Relaxed structures from a DFT study of iPrOH adsorbed on hydroxylated hexagonal La2O3(0001), with 10.0 OH per nm²

They can include metastable forms and reference structures, such as a clean host or a free molecule. Learned potentials proposed many of the starting structures, and made any amorphous part.

A slab (C3H20La36O61), relaxed in r2SCAN+rVV10 with the first 45 atoms held:
120
Lattice="11.7859 0 0 -5.893 10.2069 0 0 0 33" pbc="T T F"
O 1.963 1.134 5
O 5.891 1.134 5
O 9.82 1.134 5
O -0.001 4.536 5
O 3.927 4.536 5
O 7.856 4.536 5
O -1.966 7.938 5
O 1.963 7.938 5
O 5.891 7.938 5
La -0.001 2.267 5.603
La 3.928 2.267 5.603
La 7.856 2.267 5.603
La -1.965 5.67 5.603
La 1.963 5.67 5.603
La 5.892 5.67 5.603
La -3.93 9.072 5.603
La -0.001 9.072 5.603
La 3.928 9.072 5.603
O 3.926 0 7.106
O 7.855 0 7.106
O 11.784 0 7.106
O 1.962 3.402 7.106
O 5.891 3.402 7.106
O 9.82 3.402 7.106
O -0.002 6.805 7.106
O 3.926 6.805 7.106
O 7.855 6.805 7.106
La 1.96 1.131 8.585
La 5.888 1.131 8.585
La 9.817 1.131 8.585
La -0.005 4.533 8.585
La 3.924 4.533 8.585
La 7.853 4.533 8.585
La -1.969 7.936 8.585
La 1.96 7.936 8.585
La 5.888 7.936 8.585
O -0.004 2.265 9.241
O 3.924 2.265 9.241
O 7.853 2.265 9.241
O -1.968 5.668 9.241
O 1.96 5.668 9.241
O 5.889 5.668 9.241
O -3.933 9.07 9.241
O -0.004 9.07 9.241
O 3.924 9.07 9.241
O 5.882 1.049 11.015
O 1.891 1.162 11.039
O 9.888 1.173 11.048
O 5.884 7.933 10.961
O 3.97 4.569 11.1
O 7.78 4.573 11.078
O -1.914 7.884 11.121
O 1.939 7.91 11.133
O 0.005 4.557 11.249
La 3.906 2.215 11.674
La 7.859 2.224 11.689
La -2.057 5.626 11.746
La 5.884 5.776 11.725
La -3.966 9.08 11.739
La -0.002 9.074 11.66
La -0.004 2.245 11.806
La 2.043 5.648 11.752
La 3.991 9.109 11.751
O 5.848 2.794 13.201
O 6.015 9.869 13.212
O 2.496 3.18 13.331
O 9.219 3.284 13.308
O -4.035 7.147 13.298
O 4.042 7.254 13.303
O 3.644 0.151 13.415
O 8.121 0.279 13.443
H 5.881 3.661 13.68
O 0.044 8.691 14.006
O 1.732 5.809 14.143
O -1.645 5.879 14.11
O 5.852 5.201 14.239
O -0.07 2.358 14.362
La 5.896 0.801 14.747
La 1.952 1.299 14.722
La 5.901 7.804 14.714
La 8.081 4.74 14.794
La 9.66 1.45 14.875
La 3.686 4.591 14.852
La -2.002 8.028 14.902
La 2.091 7.99 14.914
La -0.006 4.641 15.183
O 4.172 2.276 15.714
O 7.409 2.502 15.697
O 4.226 9.367 15.661
O -4.159 9.409 15.901
O 3.891 6.593 16.264
O -3.857 6.708 16.302
O 0.071 6.897 16.277
O 1.845 3.554 16.404
O -1.95 3.769 16.367
H 7.588 2.375 16.636
H 4.045 9.233 16.597
O -1.188 9.688 16.551
O 1.511 9.794 16.576
H 4.085 2.249 16.671
H -4.088 8.815 16.656
H 0.652 9.653 17.013
H -1.929 10.089 17.012
H -0.021 7.297 17.146
H 9.552 3.308 17.162
H 8.039 6.479 17.229
H 3.861 6.631 17.223
H 8.286 0.475 17.252
H -0.129 0.622 17.418
H 1.965 3.482 17.354
O 9.031 1.182 17.529
H -0.423 2.166 18.245
C -0.503 1.079 18.338
C 9.836 0.684 18.59
H 3.87 9.789 18.603
H 0.141 0.755 19.159
C 9.32 1.208 19.921
H 9.387 2.299 19.938
H 8.275 0.927 20.06
H 9.902 0.813 20.756

A slab (C3H20La36O61), relaxed in r2SCAN+rVV10 with the first 45 atoms held:
120
Lattice="11.7859 0 0 -5.893 10.2069 0 0 0 33" pbc="T T F"
O 1.963 1.134 5
O 5.891 1.134 5
O 9.82 1.134 5
O -0.001 4.536 5
O 3.927 4.536 5
O 7.856 4.536 5
O -1.966 7.938 5
O 1.963 7.938 5
O 5.891 7.938 5
La -0.001 2.267 5.603
La 3.928 2.267 5.603
La 7.856 2.267 5.603
La -1.965 5.67 5.603
La 1.963 5.67 5.603
La 5.892 5.67 5.603
La -3.93 9.072 5.603
La -0.001 9.072 5.603
La 3.928 9.072 5.603
O 3.926 0 7.106
O 7.855 0 7.106
O 11.784 0 7.106
O 1.962 3.402 7.106
O 5.891 3.402 7.106
O 9.82 3.402 7.106
O -0.002 6.805 7.106
O 3.926 6.805 7.106
O 7.855 6.805 7.106
La 1.96 1.131 8.585
La 5.888 1.131 8.585
La 9.817 1.131 8.585
La -0.005 4.533 8.585
La 3.924 4.533 8.585
La 7.853 4.533 8.585
La -1.969 7.936 8.585
La 1.96 7.936 8.585
La 5.888 7.936 8.585
O -0.004 2.265 9.241
O 3.924 2.265 9.241
O 7.853 2.265 9.241
O -1.968 5.668 9.241
O 1.96 5.668 9.241
O 5.889 5.668 9.241
O -3.933 9.07 9.241
O -0.004 9.07 9.241
O 3.924 9.07 9.241
O 5.882 1.049 11.014
O 1.891 1.162 11.039
O 9.888 1.173 11.048
O 5.884 7.933 10.961
O 3.971 4.569 11.1
O 7.78 4.573 11.078
O -1.914 7.884 11.121
O 1.939 7.91 11.134
O 0.005 4.557 11.249
La 3.906 2.215 11.674
La 7.859 2.224 11.689
La -2.057 5.626 11.745
La 5.884 5.776 11.725
La -3.966 9.08 11.739
La -0.002 9.075 11.66
La -0.004 2.245 11.806
La 2.044 5.648 11.752
La 3.991 9.11 11.751
O 5.849 2.794 13.201
O 6.016 9.87 13.212
O 2.495 3.18 13.331
O 9.22 3.285 13.307
O -4.034 7.146 13.298
O 4.043 7.255 13.303
O 3.645 0.15 13.415
O 8.122 0.279 13.443
H 5.882 3.661 13.68
O 0.045 8.692 14.007
O 1.733 5.809 14.143
O -1.644 5.88 14.11
O 5.852 5.201 14.239
O -0.07 2.359 14.362
La 5.897 0.801 14.748
La 1.952 1.299 14.722
La 5.902 7.804 14.713
La 8.082 4.74 14.793
La 9.661 1.451 14.874
La 3.686 4.591 14.852
La -2.001 8.029 14.903
La 2.092 7.99 14.913
La -0.005 4.641 15.181
O 4.171 2.275 15.714
O 7.41 2.503 15.696
O 4.227 9.367 15.66
O -4.157 9.408 15.899
O 3.892 6.593 16.263
O -3.857 6.708 16.301
O 0.071 6.897 16.276
O 1.846 3.556 16.404
O -1.949 3.771 16.366
H 7.589 2.375 16.636
H 4.044 9.234 16.595
O -1.185 9.687 16.552
O 1.516 9.794 16.578
H 4.082 2.251 16.671
H -4.088 8.816 16.657
H 0.657 9.653 17.014
H -1.925 10.091 17.013
H -0.02 7.298 17.145
H 9.551 3.31 17.16
H 8.038 6.478 17.228
H 3.861 6.63 17.223
H 8.291 0.474 17.253
H -0.128 0.611 17.398
H 1.963 3.484 17.354
O 9.034 1.185 17.527
H -0.408 2.167 18.208
C -0.491 1.081 18.317
C 9.848 0.697 18.588
H 3.875 9.803 18.616
H 0.159 0.765 19.136
C 9.348 1.245 19.915
H 9.424 2.335 19.915
H 8.302 0.974 20.069
H 9.935 0.857 20.751

A slab (C3H20La36O61), relaxed in r2SCAN+rVV10 with the first 45 atoms held:
120
Lattice="11.7859 0 0 -5.893 10.2069 0 0 0 33" pbc="T T F"
O 1.963 1.134 5
O 5.891 1.134 5
O 9.82 1.134 5
O -0.001 4.536 5
O 3.927 4.536 5
O 7.856 4.536 5
O -1.966 7.938 5
O 1.963 7.938 5
O 5.891 7.938 5
La -0.001 2.267 5.603
La 3.928 2.267 5.603
La 7.856 2.267 5.603
La -1.965 5.67 5.603
La 1.963 5.67 5.603
La 5.892 5.67 5.603
La -3.93 9.072 5.603
La -0.001 9.072 5.603
La 3.928 9.072 5.603
O 3.926 0 7.106
O 7.855 0 7.106
O 11.784 0 7.106
O 1.962 3.402 7.106
O 5.891 3.402 7.106
O 9.82 3.402 7.106
O -0.002 6.805 7.106
O 3.926 6.805 7.106
O 7.855 6.805 7.106
La 1.96 1.131 8.585
La 5.888 1.131 8.585
La 9.817 1.131 8.585
La -0.005 4.533 8.585
La 3.924 4.533 8.585
La 7.853 4.533 8.585
La -1.969 7.936 8.585
La 1.96 7.936 8.585
La 5.888 7.936 8.585
O -0.004 2.265 9.241
O 3.924 2.265 9.241
O 7.853 2.265 9.241
O -1.968 5.668 9.241
O 1.96 5.668 9.241
O 5.889 5.668 9.241
O -3.933 9.07 9.241
O -0.004 9.07 9.241
O 3.924 9.07 9.241
O 5.881 1.05 11.014
O 1.893 1.161 11.037
O 9.888 1.174 11.049
O 5.883 7.933 10.96
O 3.97 4.567 11.102
O 7.779 4.573 11.078
O -1.913 7.883 11.123
O 1.939 7.911 11.134
O 0.005 4.557 11.251
La 3.905 2.214 11.675
La 7.857 2.224 11.69
La -2.058 5.625 11.745
La 5.883 5.777 11.725
La -3.966 9.08 11.739
La -0.002 9.076 11.661
La -0.002 2.244 11.806
La 2.044 5.649 11.751
La 3.992 9.11 11.751
O 5.847 2.79 13.207
O 6.02 9.873 13.209
O 2.493 3.175 13.333
O 9.216 3.286 13.311
O -4.038 7.146 13.3
O 4.045 7.252 13.298
O 3.64 0.146 13.418
O 8.115 0.284 13.44
H 5.88 3.66 13.681
O 0.043 8.692 14.007
O 1.734 5.808 14.14
O -1.648 5.879 14.109
O 5.851 5.198 14.24
O -0.073 2.359 14.361
La 1.947 1.293 14.724
La 5.899 7.801 14.714
La 5.898 0.8 14.755
La 8.078 4.74 14.796
La 9.658 1.455 14.873
La 3.684 4.586 14.852
La -2.004 8.029 14.899
La 2.09 7.989 14.913
La -0.005 4.642 15.174
O 4.217 9.367 15.631
O 4.166 2.272 15.717
O 7.411 2.502 15.706
O -4.165 9.406 15.906
O 3.89 6.589 16.262
O -3.858 6.707 16.304
O 0.07 6.894 16.274
O 1.838 3.555 16.406
O -1.945 3.77 16.368
H 7.607 2.344 16.638
H 4.012 9.296 16.568
O -1.192 9.683 16.554
O 1.514 9.787 16.581
H 4.079 2.243 16.674
H -4.087 8.802 16.654
H 0.652 9.639 17.011
H -1.936 10.082 17.011
H -0.023 7.294 17.143
H 9.544 3.335 17.172
H 8.037 6.481 17.232
H 3.849 6.632 17.221
H 8.319 0.437 17.31
H 1.971 3.493 17.355
O 9.052 1.158 17.547
H -0.135 0.398 17.604
H -0.345 2.121 17.967
C -0.481 1.11 18.361
H 4.066 8.909 18.488
C 9.841 0.863 18.697
H 0.148 0.999 19.247
C 3.706 9.655 19.203
H 2.644 9.476 19.373
H 9.542 1.56 19.494
H 4.242 9.496 20.141

A slab (C3H20La36O61), relaxed in r2SCAN+rVV10 with the first 45 atoms held:
120
Lattice="11.7859 0 0 -5.893 10.2069 0 0 0 33" pbc="T T F"
O 1.963 1.134 5
O 5.891 1.134 5
O 9.82 1.134 5
O -0.001 4.536 5
O 3.927 4.536 5
O 7.856 4.536 5
O -1.966 7.938 5
O 1.963 7.938 5
O 5.891 7.938 5
La -0.001 2.267 5.603
La 3.928 2.267 5.603
La 7.856 2.267 5.603
La -1.965 5.67 5.603
La 1.963 5.67 5.603
La 5.892 5.67 5.603
La -3.93 9.072 5.603
La -0.001 9.072 5.603
La 3.928 9.072 5.603
O 3.926 0 7.106
O 7.855 0 7.106
O 11.784 0 7.106
O 1.962 3.402 7.106
O 5.891 3.402 7.106
O 9.82 3.402 7.106
O -0.002 6.805 7.106
O 3.926 6.805 7.106
O 7.855 6.805 7.106
La 1.96 1.131 8.585
La 5.888 1.131 8.585
La 9.817 1.131 8.585
La -0.005 4.533 8.585
La 3.924 4.533 8.585
La 7.853 4.533 8.585
La -1.969 7.936 8.585
La 1.96 7.936 8.585
La 5.888 7.936 8.585
O -0.004 2.265 9.241
O 3.924 2.265 9.241
O 7.853 2.265 9.241
O -1.968 5.668 9.241
O 1.96 5.668 9.241
O 5.889 5.668 9.241
O -3.933 9.07 9.241
O -0.004 9.07 9.241
O 3.924 9.07 9.241
O 5.88 1.049 11.014
O 1.893 1.162 11.036
O 9.887 1.174 11.049
O 5.883 7.933 10.96
O 3.97 4.568 11.102
O 7.779 4.573 11.078
O -1.912 7.882 11.123
O 1.94 7.911 11.133
O 0.005 4.557 11.253
La 3.905 2.215 11.675
La 7.856 2.223 11.69
La -2.058 5.625 11.746
La 5.883 5.778 11.726
La -3.965 9.079 11.738
La -0.002 9.075 11.662
La -0.002 2.243 11.805
La 2.045 5.65 11.753
La 3.992 9.11 11.751
O 5.846 2.788 13.207
O 6.025 9.873 13.207
O 2.492 3.176 13.334
O 9.211 3.283 13.314
O -4.037 7.147 13.301
O 4.047 7.255 13.297
O 3.64 0.143 13.415
O 8.114 0.287 13.442
H 5.879 3.66 13.68
O 0.043 8.688 14.007
O 1.739 5.808 14.144
O -1.65 5.875 14.111
O 5.851 5.196 14.238
O -0.075 2.357 14.357
La 1.944 1.288 14.719
La 5.896 7.806 14.714
La 5.895 0.798 14.754
La 8.076 4.737 14.8
La 9.654 1.458 14.876
La 3.686 4.584 14.856
La -2.006 8.026 14.896
La 2.09 7.989 14.919
La -0.003 4.638 15.174
O 4.207 9.373 15.629
O 4.164 2.269 15.715
O 7.409 2.496 15.71
O -4.174 9.411 15.914
O 3.901 6.589 16.259
O -3.859 6.709 16.305
O 0.069 6.889 16.277
O 1.837 3.545 16.408
O -1.946 3.752 16.355
H 7.607 2.347 16.643
H 4.053 9.313 16.577
O -1.2 9.678 16.553
O 1.495 9.783 16.579
H 4.061 2.244 16.671
H -4.088 8.801 16.655
H 0.63 9.638 17.003
H -1.944 10.08 17.009
H -0.029 7.295 17.143
H 9.586 3.314 17.173
H 8.032 6.488 17.235
H 3.903 6.665 17.216
H 8.289 0.447 17.309
H 1.955 3.511 17.36
O 9.018 1.148 17.607
H 5.098 9.574 18.333
H -0.42 1.889 18.497
H 3.469 8.918 18.648
C 9.525 0.854 18.903
C 4.212 9.653 18.971
C 10.569 1.9 19.247
H -1.653 2.901 19.267
H 8.698 0.922 19.626
H 4.508 9.406 19.992
H -0.776 1.703 20.226

A slab (C3H20La36O61), relaxed in r2SCAN+rVV10 with the first 45 atoms held:
120
Lattice="11.7859 0 0 -5.893 10.2069 0 0 0 33" pbc="T T F"
O 1.963 1.134 5
O 5.891 1.134 5
O 9.82 1.134 5
O -0.001 4.536 5
O 3.927 4.536 5
O 7.856 4.536 5
O -1.966 7.938 5
O 1.963 7.938 5
O 5.891 7.938 5
La -0.001 2.267 5.603
La 3.928 2.267 5.603
La 7.856 2.267 5.603
La -1.965 5.67 5.603
La 1.963 5.67 5.603
La 5.892 5.67 5.603
La -3.93 9.072 5.603
La -0.001 9.072 5.603
La 3.928 9.072 5.603
O 3.926 0 7.106
O 7.855 0 7.106
O 11.784 0 7.106
O 1.962 3.402 7.106
O 5.891 3.402 7.106
O 9.82 3.402 7.106
O -0.002 6.805 7.106
O 3.926 6.805 7.106
O 7.855 6.805 7.106
La 1.96 1.131 8.585
La 5.888 1.131 8.585
La 9.817 1.131 8.585
La -0.005 4.533 8.585
La 3.924 4.533 8.585
La 7.853 4.533 8.585
La -1.969 7.936 8.585
La 1.96 7.936 8.585
La 5.888 7.936 8.585
O -0.004 2.265 9.241
O 3.924 2.265 9.241
O 7.853 2.265 9.241
O -1.968 5.668 9.241
O 1.96 5.668 9.241
O 5.889 5.668 9.241
O -3.933 9.07 9.241
O -0.004 9.07 9.241
O 3.924 9.07 9.241
O 5.882 1.048 11.014
O 1.896 1.168 11.04
O 9.88 1.174 11.046
O 5.89 7.931 10.954
O 3.98 4.566 11.091
O 7.786 4.57 11.085
O -1.921 7.887 11.125
O 1.931 7.904 11.129
O -0.003 4.562 11.271
La 3.91 2.221 11.68
La 7.852 2.222 11.683
La 5.883 5.781 11.734
La -3.976 9.087 11.745
La -0.002 9.071 11.661
La 3.99 9.1 11.746
La -0.004 2.239 11.794
La -2.065 5.636 11.752
La 2.054 5.646 11.754
O 5.868 2.778 13.21
O 5.963 9.871 13.192
O 2.519 3.213 13.344
O 9.198 3.248 13.344
O -4.041 7.177 13.308
O 4.053 7.215 13.271
O 3.635 0.181 13.42
O 8.12 0.232 13.431
H 5.878 3.649 13.683
O 0.008 8.678 14.007
O -1.694 5.847 14.131
O 1.72 5.836 14.136
O 5.872 5.183 14.247
O -0.053 2.354 14.323
La 5.882 0.787 14.749
La 1.983 1.338 14.739
La 5.883 7.813 14.726
La 9.683 1.404 14.823
La 8.07 4.69 14.842
La 3.691 4.643 14.873
La -2.038 8.01 14.917
La 2.072 8.008 14.91
La -0.001 4.63 15.139
O 4.212 2.322 15.725
O 7.465 2.422 15.734
O 4.226 9.389 15.692
O -4.193 9.418 15.88
O 3.898 6.607 16.252
O 7.915 6.669 16.305
O 0.034 6.875 16.271
O 1.834 3.538 16.386
O -1.882 3.622 16.377
O -1.26 9.701 16.537
H 4.058 9.191 16.631
O 1.44 9.794 16.574
H 7.511 2.169 16.662
H 4.111 2.293 16.681
H -4.118 8.931 16.707
H 0.558 9.622 16.953
H -1.962 10.122 17.038
H 3.815 6.973 17.141
H -0.004 7.227 17.164
H 1.962 3.545 17.337
H 9.704 3.525 17.311
H 7.924 6.567 17.26
H 2.441 9.293 17.695
H 10.702 0.835 17.926
H 9 1.313 18.127
O 3.194 8.861 18.226
C 9.878 0.913 18.643
H 5.666 8.988 19.11
C 3.664 9.75 19.23
H 10.17 1.62 19.423
C 4.885 9.114 19.865
H 2.883 9.872 19.996
H 4.636 8.133 20.27
H 5.279 9.736 20.67
